Relaxed structures from a DFT study of these cases:
- the reaction Al(HCOO)2* + HCOOH(g) → Al(HCOO)3* + H* (on O) at a top Al atom (originally bonded to 3 O) on bare amorphous Al2O3
- the reaction Al(HCOO)3* + 3 H* (on O) → Al vacancy holding 3 H + Al(HCOO)3(g) at a top Al atom (originally bonded to 3 O) on bare amorphous Al2O3
- the reaction Al* + 3 HCOOH(g) → Al vacancy holding 3 H + Al(HCOO)3(g) at a top Al atom (originally bonded to 3 O) on bare amorphous Al2O3
- a top Al atom (originally bonded to 3 O) carrying 2 HCOO (the surface has 2 H on its O atoms) on bare amorphous Al2O3
- a top Al atom (originally bonded to 3 O) carrying 3 HCOO (the surface has 3 H on its O atoms) on bare amorphous Al2O3

They can include metastable forms and reference structures, such as a clean host or a free molecule. Learned potentials proposed many of the starting structures, and made any amorphous part.

A slab (Al36C3H12O63), relaxed in r2SCAN+rVV10 with the first 52 atoms held:
114
Lattice="10.3634 0 0 -0.0736 10.699 0 0 0 30" pbc="T T F"
H 0.559 4.656 6
H 9.607 0.713 6.199
H 5.632 10.403 6.731
O 0.467 5.129 6.829
O 9.748 10.666 6.761
H 9.216 6.821 7.071
O 5.081 10.394 7.52
H 5.85 3.325 7.611
H 1.074 0.032 7.696
O 8.667 6.339 7.703
O 9.895 2.857 7.856
O 7.309 9.059 7.923
O 7.394 1.112 8.008
O 5.21 2.731 8.013
O 2.407 3.369 8.13
Al 9.449 4.684 8.081
Al 1.776 5.05 8.104
O 2.843 6.349 8.106
Al 8.641 10.293 8.097
O 1.708 0.529 8.281
Al 1.059 2.227 8.485
Al 5.694 1.061 8.626
O 7.882 4.029 8.639
O 9.609 8.793 8.656
Al 8.473 2.212 8.85
Al 5.698 9.097 8.78
Al 8.071 7.672 8.858
O 3.776 9.044 9.201
Al 3.864 3.176 9.336
O 0.419 4.942 9.326
O 9.387 0.712 9.424
Al 3.141 7.388 9.432
O 4.031 1.361 9.509
O 6.329 7.542 9.528
Al 2.936 10.63 9.5
O 5.972 10.427 9.972
Al 6.879 4.149 10.114
O 0.801 2.328 10.245
O 5.134 4.168 10.174
Al 10.305 8.272 10.16
O 1.593 7.613 10.329
O 9.011 7.104 10.36
O 7.605 2.534 10.503
O 2.728 4.054 10.619
Al 0.226 0.58 10.739
O 4.096 6.629 10.674
Al 0.954 4.024 10.781
O 1.936 10.629 10.955
O 7.274 5.504 11.122
Al 5.875 6.843 11.183
O 9.971 9.604 11.252
Al 4.009 4.947 11.604
Al 5.862 10.158 11.682
Al 8.949 6.032 11.782
Al 8.118 1.915 12.047
O 10.132 4.621 11.988
Al 1.864 7.168 12.045
O 6.238 8.425 12.144
O 9.792 1.385 12.161
O 7.258 0.401 12.431
O 0.126 7.305 12.485
O 2.491 5.621 12.633
O 5.224 5.934 12.627
O 4.378 10.547 12.612
Al 2.473 10.384 12.673
O 4.521 3.468 12.753
O 2.607 8.502 12.933
Al 10.099 8.973 12.912
O 2.251 1.436 13.341
O 7.577 2.823 13.467
O 0.797 10.222 13.522
O 8.532 5.79 13.561
Al 0.406 1.28 13.669
O 8.538 9.009 13.734
Al 6.88 8.398 13.796
Al 3.432 2.59 13.869
Al 5.913 3.171 13.868
Al 9.9 4.611 13.861
Al 7.898 10.66 14.021
O 0.043 2.963 14.237
Al 5.116 6.046 14.328
Al 4.87 0.022 14.388
Al 2.417 5.329 14.394
O 4.938 1.781 14.571
O 6.381 9.947 14.614
O 0.728 5.624 14.74
Al 2.789 8.322 14.717
O 9.198 0.881 14.757
O 6.464 7.08 14.788
O 2.914 3.818 14.936
O 6.036 4.615 14.906
H 0.624 6.615 14.891
O 3.553 6.65 14.913
Al 7.567 5.582 15.055
O 3.602 9.762 15.142
O 1.167 8.041 15.319
Al 9.076 2.536 15.424
O 8.868 4.36 15.623
H 0.938 7.905 16.246
O 7.532 2.185 16.433
O 10.271 2.121 16.813
O 7.799 6.137 16.766
H 7.399 6.913 17.154
Al 9.089 5.001 17.397
C 7.247 2.765 17.517
C 0.576 2.885 17.546
O 0.004 6.643 17.459
O 0.275 4.069 17.835
H 6.363 2.392 18.049
H 1.496 2.486 17.986
O 7.875 3.709 18.054
C 10.021 6.724 18.666
O 9.18 5.895 19.115
H 0.072 7.499 19.321

A slab (Al36C3H12O63), relaxed in r2SCAN+rVV10 with the first 52 atoms held:
114
Lattice="10.3634 0 0 -0.0736 10.699 0 0 0 30" pbc="T T F"
H 0.559 4.656 6
H 9.607 0.713 6.199
H 5.632 10.403 6.731
O 0.467 5.129 6.829
O 9.748 10.666 6.761
H 9.216 6.821 7.071
O 5.081 10.394 7.52
H 5.85 3.325 7.611
H 1.074 0.032 7.696
O 8.667 6.339 7.703
O 9.895 2.857 7.856
O 7.309 9.059 7.923
O 7.394 1.112 8.008
O 5.21 2.731 8.013
O 2.407 3.369 8.13
Al 9.449 4.684 8.081
Al 1.776 5.05 8.104
O 2.843 6.349 8.106
Al 8.641 10.293 8.097
O 1.708 0.529 8.281
Al 1.059 2.227 8.485
Al 5.694 1.061 8.626
O 7.882 4.029 8.639
O 9.609 8.793 8.656
Al 8.473 2.212 8.85
Al 5.698 9.097 8.78
Al 8.071 7.672 8.858
O 3.776 9.044 9.201
Al 3.864 3.176 9.336
O 0.419 4.942 9.326
O 9.387 0.712 9.424
Al 3.141 7.388 9.432
O 4.031 1.361 9.509
O 6.329 7.542 9.528
Al 2.936 10.63 9.5
O 5.972 10.427 9.972
Al 6.879 4.149 10.114
O 0.801 2.328 10.245
O 5.134 4.168 10.174
Al 10.305 8.272 10.16
O 1.593 7.613 10.329
O 9.011 7.104 10.36
O 7.605 2.534 10.503
O 2.728 4.054 10.619
Al 0.226 0.58 10.739
O 4.096 6.629 10.674
Al 0.954 4.024 10.781
O 1.936 10.629 10.955
O 7.274 5.504 11.122
Al 5.875 6.843 11.183
O 9.971 9.604 11.252
Al 4.009 4.947 11.604
Al 5.869 10.154 11.681
Al 8.951 6.028 11.775
Al 8.119 1.904 12.041
O 10.13 4.618 11.99
Al 1.867 7.169 12.046
O 6.241 8.423 12.146
O 9.795 1.373 12.165
O 7.277 0.384 12.423
O 0.13 7.31 12.484
O 2.475 5.614 12.635
O 5.22 5.935 12.628
O 4.388 10.562 12.602
Al 2.486 10.372 12.68
O 4.52 3.479 12.765
O 2.628 8.497 12.924
Al 10.087 8.971 12.896
O 2.251 1.426 13.344
O 7.569 2.793 13.467
O 8.532 5.806 13.539
O 0.798 10.196 13.549
Al 0.413 1.274 13.67
O 8.54 9.006 13.746
Al 6.873 8.405 13.804
Al 3.426 2.593 13.871
Al 5.916 3.187 13.881
Al 9.875 4.608 13.869
Al 7.901 10.661 14.027
O 0.038 2.959 14.224
Al 5.105 6.047 14.332
Al 4.872 0.04 14.381
Al 2.392 5.329 14.397
O 4.934 1.796 14.58
O 6.378 9.96 14.607
Al 2.802 8.321 14.718
O 9.224 0.858 14.766
O 0.703 5.627 14.776
O 6.44 7.092 14.791
O 2.888 3.814 14.936
O 6.05 4.637 14.92
O 3.532 6.646 14.904
Al 7.588 5.646 15.04
H 0.574 6.585 15.032
O 3.572 9.797 15.1
Al 9.052 2.518 15.396
O 1.237 8.016 15.458
O 8.78 4.301 15.57
H 0.734 8.786 15.732
O 7.503 2.1 16.382
O 8.213 6.357 16.575
O 10.275 2.246 16.814
H 7.935 7.072 17.219
C 7.104 2.721 17.398
C 0.627 3.114 17.367
Al 8.935 4.934 17.383
O 0.266 4.295 17.624
H 1.639 2.832 17.673
H 6.181 2.364 17.866
O 7.668 3.709 17.941
O 7.919 7.694 18.709
O 9.015 5.747 19.013
C 8.518 6.872 19.402
H 8.675 7.076 20.473

A slab (Al36C3H12O63), relaxed in r2SCAN+rVV10 with the first 52 atoms held:
114
Lattice="10.3634 0 0 -0.0736 10.699 0 0 0 30" pbc="T T F"
H 0.559 4.656 6
H 9.607 0.713 6.199
H 5.632 10.403 6.731
O 0.467 5.129 6.829
O 9.748 10.666 6.761
H 9.216 6.821 7.071
O 5.081 10.394 7.52
H 5.85 3.325 7.611
H 1.074 0.032 7.696
O 8.667 6.339 7.703
O 9.895 2.857 7.856
O 7.309 9.059 7.923
O 7.394 1.112 8.008
O 5.21 2.731 8.013
O 2.407 3.369 8.13
Al 9.449 4.684 8.081
Al 1.776 5.05 8.104
O 2.843 6.349 8.106
Al 8.641 10.293 8.097
O 1.708 0.529 8.281
Al 1.059 2.227 8.485
Al 5.694 1.061 8.626
O 7.882 4.029 8.639
O 9.609 8.793 8.656
Al 8.473 2.212 8.85
Al 5.698 9.097 8.78
Al 8.071 7.672 8.858
O 3.776 9.044 9.201
Al 3.864 3.176 9.336
O 0.419 4.942 9.326
O 9.387 0.712 9.424
Al 3.141 7.388 9.432
O 4.031 1.361 9.509
O 6.329 7.542 9.528
Al 2.936 10.63 9.5
O 5.972 10.427 9.972
Al 6.879 4.149 10.114
O 0.801 2.328 10.245
O 5.134 4.168 10.174
Al 10.305 8.272 10.16
O 1.593 7.613 10.329
O 9.011 7.104 10.36
O 7.605 2.534 10.503
O 2.728 4.054 10.619
Al 0.226 0.58 10.739
O 4.096 6.629 10.674
Al 0.954 4.024 10.781
O 1.936 10.629 10.955
O 7.274 5.504 11.122
Al 5.875 6.843 11.183
O 9.971 9.604 11.252
Al 4.009 4.947 11.604
Al 5.863 10.144 11.678
Al 8.933 6.029 11.799
Al 8.127 1.899 12.041
O 10.138 4.627 11.986
Al 1.867 7.17 12.047
O 9.802 1.374 12.167
O 6.236 8.416 12.157
O 7.261 0.392 12.408
O 0.127 7.304 12.499
O 2.476 5.617 12.633
O 5.215 5.943 12.62
O 4.381 10.558 12.599
O 4.538 3.457 12.736
Al 2.48 10.371 12.679
O 2.639 8.497 12.919
Al 10.08 8.971 12.888
O 2.235 1.424 13.347
O 7.611 2.738 13.529
O 8.51 5.736 13.579
O 0.795 10.185 13.562
Al 0.399 1.276 13.69
O 8.528 9.013 13.698
Al 3.436 2.584 13.846
Al 9.905 4.627 13.846
Al 6.879 8.388 13.818
Al 5.93 3.171 13.868
Al 7.894 10.657 14.001
O -0.014 2.973 14.246
Al 5.144 6.018 14.325
Al 4.883 0.034 14.372
Al 2.417 5.328 14.394
O 4.933 1.785 14.561
O 6.385 9.952 14.606
O 9.221 0.84 14.744
Al 2.862 8.3 14.705
O 6.078 4.616 14.846
O 0.725 5.62 14.781
O 6.439 7.097 14.839
O 2.899 3.805 14.905
O 3.567 6.628 14.904
H 0.571 6.581 14.974
O 3.613 9.777 15.115
Al 7.601 5.692 15.203
Al 8.934 2.521 15.322
O 1.297 8.052 15.463
H 0.798 8.876 15.456
O 8.748 4.307 15.726
O 8.857 7.11 15.922
O 7.365 2.002 16.251
O 10.072 2.112 16.831
C 9.411 7.178 17.038
O 7.088 5.573 17.084
H 9.902 8.113 17.323
C 6.986 2.358 17.397
Al 8.608 4.646 17.491
H 6.825 6.389 17.509
H 6.117 1.839 17.814
C 0.152 2.732 17.818
O 9.462 6.241 17.897
O 7.525 3.243 18.109
O 10.065 3.823 18.27
H 1.006 2.298 18.352

A slab (Al36C3H12O63), relaxed in r2SCAN+rVV10 with the first 52 atoms held:
114
Lattice="10.3634 0 0 -0.0736 10.699 0 0 0 30" pbc="T T F"
H 0.559 4.656 6
H 9.607 0.713 6.199
H 5.632 10.403 6.731
O 0.467 5.129 6.829
O 9.748 10.666 6.761
H 9.216 6.821 7.071
O 5.081 10.394 7.52
H 5.85 3.325 7.611
H 1.074 0.032 7.696
O 8.667 6.339 7.703
O 9.895 2.857 7.856
O 7.309 9.059 7.923
O 7.394 1.112 8.008
O 5.21 2.731 8.013
O 2.407 3.369 8.13
Al 9.449 4.684 8.081
Al 1.776 5.05 8.104
O 2.843 6.349 8.106
Al 8.641 10.293 8.097
O 1.708 0.529 8.281
Al 1.059 2.227 8.485
Al 5.694 1.061 8.626
O 7.882 4.029 8.639
O 9.609 8.793 8.656
Al 8.473 2.212 8.85
Al 5.698 9.097 8.78
Al 8.071 7.672 8.858
O 3.776 9.044 9.201
Al 3.864 3.176 9.336
O 0.419 4.942 9.326
O 9.387 0.712 9.424
Al 3.141 7.388 9.432
O 4.031 1.361 9.509
O 6.329 7.542 9.528
Al 2.936 10.63 9.5
O 5.972 10.427 9.972
Al 6.879 4.149 10.114
O 0.801 2.328 10.245
O 5.134 4.168 10.174
Al 10.305 8.272 10.16
O 1.593 7.613 10.329
O 9.011 7.104 10.36
O 7.605 2.534 10.503
O 2.728 4.054 10.619
Al 0.226 0.58 10.739
O 4.096 6.629 10.674
Al 0.954 4.024 10.781
O 1.936 10.629 10.955
O 7.274 5.504 11.122
Al 5.875 6.843 11.183
O 9.971 9.604 11.252
Al 4.009 4.947 11.604
Al 5.905 10.154 11.681
Al 8.977 6.061 11.782
O 10.011 4.495 11.943
Al 8.12 1.886 12.001
Al 1.812 7.16 12.032
O 6.303 8.426 12.144
O 9.792 1.427 12.16
O 0.056 7.266 12.425
O 7.211 0.479 12.543
O 4.401 10.532 12.54
O 2.379 5.587 12.61
O 4.621 3.525 12.716
O 5.186 5.984 12.658
Al 2.518 10.352 12.703
O 2.482 8.495 12.944
Al 10.171 8.969 13.034
O 2.386 1.535 13.177
O 7.708 3.099 13.239
Al 0.628 1.439 13.471
O 8.458 5.76 13.503
O 0.773 10.407 13.499
Al 9.3 4.131 13.62
Al 3.547 2.644 13.803
Al 6.023 3.272 13.809
Al 6.895 8.402 13.814
O 8.537 9.115 13.823
Al 7.863 0.019 14.188
Al 4.823 0.045 14.311
O 0.011 2.846 14.287
Al 2.289 5.324 14.367
Al 5.058 6.089 14.363
O 5.057 1.817 14.484
O 6.263 9.891 14.624
H 0.41 6.604 14.665
O 0.696 8.229 14.749
Al 2.562 8.369 14.835
O 2.916 3.831 14.855
O 6.072 4.664 14.926
O 0.617 5.659 14.917
O 3.429 6.668 14.857
O 6.44 7.104 14.852
O 3.334 9.947 14.872
Al 7.611 5.668 15.054
O 8.61 1.079 15.243
O 8.841 4.261 15.514
H 0.257 8.505 15.559
Al 9.368 2.503 15.843
O 8.642 6.538 16.266
Al 10.071 5.387 16.579
O 0.641 2.077 16.66
H 8.464 7.382 16.679
O 2.375 8.126 16.772
C 1.414 3.008 17.006
O 1.105 4.225 17.044
H 2.422 2.735 17.329
O 0.65 6.802 17.388
O 8.603 2.661 17.573
C 1.694 7.484 17.598
O 9.177 4.766 18.153
C 8.62 3.655 18.344
H 2.02 7.55 18.647
H 8.087 3.537 19.297

A slab (Al36C3H12O63), relaxed in r2SCAN+rVV10 with the first 52 atoms held:
114
Lattice="10.3634 0 0 -0.0736 10.699 0 0 0 30" pbc="T T F"
H 0.559 4.656 6
H 9.607 0.713 6.199
H 5.632 10.403 6.731
O 0.467 5.129 6.829
O 9.748 10.666 6.761
H 9.216 6.821 7.071
O 5.081 10.394 7.52
H 5.85 3.325 7.611
H 1.074 0.032 7.696
O 8.667 6.339 7.703
O 9.895 2.857 7.856
O 7.309 9.059 7.923
O 7.394 1.112 8.008
O 5.21 2.731 8.013
O 2.407 3.369 8.13
Al 9.449 4.684 8.081
Al 1.776 5.05 8.104
O 2.843 6.349 8.106
Al 8.641 10.293 8.097
O 1.708 0.529 8.281
Al 1.059 2.227 8.485
Al 5.694 1.061 8.626
O 7.882 4.029 8.639
O 9.609 8.793 8.656
Al 8.473 2.212 8.85
Al 5.698 9.097 8.78
Al 8.071 7.672 8.858
O 3.776 9.044 9.201
Al 3.864 3.176 9.336
O 0.419 4.942 9.326
O 9.387 0.712 9.424
Al 3.141 7.388 9.432
O 4.031 1.361 9.509
O 6.329 7.542 9.528
Al 2.936 10.63 9.5
O 5.972 10.427 9.972
Al 6.879 4.149 10.114
O 0.801 2.328 10.245
O 5.134 4.168 10.174
Al 10.305 8.272 10.16
O 1.593 7.613 10.329
O 9.011 7.104 10.36
O 7.605 2.534 10.503
O 2.728 4.054 10.619
Al 0.226 0.58 10.739
O 4.096 6.629 10.674
Al 0.954 4.024 10.781
O 1.936 10.629 10.955
O 7.274 5.504 11.122
Al 5.875 6.843 11.183
O 9.971 9.604 11.252
Al 4.009 4.947 11.604
Al 5.961 10.156 11.715
Al 8.913 6.003 11.796
O 10.015 4.498 11.916
Al 8.177 1.843 12.001
Al 1.792 7.215 12.041
O 9.849 1.311 12.208
O 6.315 8.417 12.179
O 2.274 5.647 12.496
O 7.253 0.464 12.625
O 5.273 5.87 12.556
O 0.086 7.333 12.584
O 4.427 10.5 12.597
Al 2.535 10.296 12.662
O 2.72 8.42 12.916
Al 10.007 9.017 12.909
O 7.86 3.048 13.246
O 3.849 3.962 13.198
O 2.349 1.313 13.469
O 8.503 5.7 13.537
O 0.9 10.073 13.484
Al 9.392 4.114 13.623
Al 0.491 1.119 13.728
Al 6.918 8.38 13.873
O 8.552 9.061 13.882
Al 3.469 2.504 14.034
Al 2.544 5.048 14.133
O 0.095 2.801 14.295
Al 5.254 5.789 14.252
H 0.487 6.172 14.256
Al 7.972 0.099 14.431
Al 4.85 10.648 14.366
O 5.018 1.76 14.466
Al 6.534 2.808 14.484
Al 3.057 8.129 14.632
O 6.379 9.871 14.72
O 0.82 5.403 14.761
O 3.639 6.393 14.781
O 6.476 6.98 14.782
O 9.594 0.618 14.949
O 6.2 4.463 14.928
O 3.692 9.639 15.117
Al 7.695 5.652 15.244
O 2.749 3.597 15.276
O 7.496 1.685 15.422
H 9.37 7.464 15.352
O 8.903 4.192 15.548
Al 9.198 2.302 15.561
O 1.582 7.87 15.664
O 9.08 6.736 15.909
H 2.076 3.453 15.953
Al 10.166 5.345 16.425
C 1.665 7.455 16.864
O 7.129 5.584 17.113
O 0.851 3.913 17.174
O 9.842 2.153 17.285
O 1.022 6.502 17.331
H 2.354 7.979 17.542
C 0.378 2.892 17.748
O 9.149 5.211 18.03
C 7.895 5.381 18.077
H 0.805 2.61 18.717
H 7.443 5.338 19.077

A slab (Al36C3H12O63), relaxed in r2SCAN+rVV10 with the first 52 atoms held:
114
Lattice="10.3634 0 0 -0.0736 10.699 0 0 0 30" pbc="T T F"
H 0.559 4.656 6
H 9.607 0.713 6.199
H 5.632 10.403 6.731
O 0.467 5.129 6.829
O 9.748 10.666 6.761
H 9.216 6.821 7.071
O 5.081 10.394 7.52
H 5.85 3.325 7.611
H 1.074 0.032 7.696
O 8.667 6.339 7.703
O 9.895 2.857 7.856
O 7.309 9.059 7.923
O 7.394 1.112 8.008
O 5.21 2.731 8.013
O 2.407 3.369 8.13
Al 9.449 4.684 8.081
Al 1.776 5.05 8.104
O 2.843 6.349 8.106
Al 8.641 10.293 8.097
O 1.708 0.529 8.281
Al 1.059 2.227 8.485
Al 5.694 1.061 8.626
O 7.882 4.029 8.639
O 9.609 8.793 8.656
Al 8.473 2.212 8.85
Al 5.698 9.097 8.78
Al 8.071 7.672 8.858
O 3.776 9.044 9.201
Al 3.864 3.176 9.336
O 0.419 4.942 9.326
O 9.387 0.712 9.424
Al 3.141 7.388 9.432
O 4.031 1.361 9.509
O 6.329 7.542 9.528
Al 2.936 10.63 9.5
O 5.972 10.427 9.972
Al 6.879 4.149 10.114
O 0.801 2.328 10.245
O 5.134 4.168 10.174
Al 10.305 8.272 10.16
O 1.593 7.613 10.329
O 9.011 7.104 10.36
O 7.605 2.534 10.503
O 2.728 4.054 10.619
Al 0.226 0.58 10.739
O 4.096 6.629 10.674
Al 0.954 4.024 10.781
O 1.936 10.629 10.955
O 7.274 5.504 11.122
Al 5.875 6.843 11.183
O 9.971 9.604 11.252
Al 4.009 4.947 11.604
Al 5.95 10.156 11.714
Al 8.92 6.009 11.798
O 10.016 4.494 11.913
Al 8.172 1.841 11.998
Al 1.78 7.21 12.042
O 9.843 1.31 12.21
O 6.302 8.418 12.179
O 2.27 5.645 12.5
O 7.227 0.479 12.624
O 5.273 5.87 12.558
O 0.071 7.325 12.565
O 4.417 10.495 12.599
Al 2.526 10.291 12.663
O 2.708 8.413 12.925
Al 9.999 9.006 12.915
O 7.861 3.041 13.249
O 3.849 3.962 13.199
O 2.341 1.311 13.47
O 8.497 5.679 13.531
O 0.893 10.069 13.488
Al 9.393 4.105 13.611
Al 0.485 1.114 13.729
O 8.528 9.104 13.842
Al 6.922 8.385 13.866
Al 3.463 2.501 14.027
Al 2.541 5.051 14.136
O 0.094 2.801 14.298
Al 5.258 5.792 14.252
H 0.476 6.205 14.345
Al 7.963 0.104 14.414
Al 4.845 10.647 14.366
O 5.011 1.759 14.465
Al 6.527 2.807 14.48
Al 3.061 8.126 14.637
O 6.373 9.872 14.728
O 0.827 5.406 14.789
O 3.646 6.39 14.784
O 6.487 6.984 14.785
O 6.205 4.465 14.931
O 9.585 0.62 14.951
O 3.69 9.638 15.122
Al 7.703 5.648 15.222
O 2.744 3.593 15.274
O 7.487 1.689 15.425
Al 9.19 2.302 15.558
O 8.906 4.194 15.555
O 1.614 7.853 15.698
O 9.131 6.718 15.825
H 2.064 3.44 15.941
Al 10.169 5.321 16.434
H 8.973 7.472 16.394
C 1.669 7.442 16.895
O 7.128 5.61 17.115
O 0.848 3.903 17.198
O 9.834 2.145 17.285
O 0.987 6.509 17.361
H 2.361 7.948 17.583
C 0.377 2.873 17.754
O 9.135 5.197 18.046
C 7.879 5.364 18.08
H 0.812 2.572 18.714
H 7.413 5.285 19.073
